Relaxed crystal structures

ZrS2 (P63mc), relaxed in r2SCAN+D4:
{"group": "P6_3mc", "cell": {"a": 3.682, "c": 12.002}, "sites": [["Zr", "2b", "1/3", "2/3", 0], ["S", "2a", 0, 0, 0.1198], ["S", "2b", "1/3", "2/3", 0.3803]]}

ThS2 (P63mc), relaxed in r2SCAN+D4:
{"group": "P6_3mc", "cell": {"a": 4.25, "c": 11.154}, "sites": [["Th", "2b", "1/3", "2/3", 0], ["S", "2a", 0, 0, 0.1178], ["S", "2b", "1/3", "2/3", 0.3784]]}

TiS2 (P63mc), relaxed in r2SCAN+D4:
{"group": "P6_3mc", "cell": {"a": 3.414, "c": 11.796}, "sites": [["Ti", "2b", "1/3", "2/3", 0], ["S", "2a", 0, 0, 0.1191], ["S", "2b", "1/3", "2/3", 0.3814]]}

HfS2 (P63mc), relaxed in vdW-DF-cx:
{"group": "P6_3mc", "cell": {"a": 3.601, "c": 11.81}, "sites": [["Hf", "2b", "1/3", "2/3", 0], ["S", "2a", 0, 0, 0.1233], ["S", "2b", "1/3", "2/3", 0.3769]]}
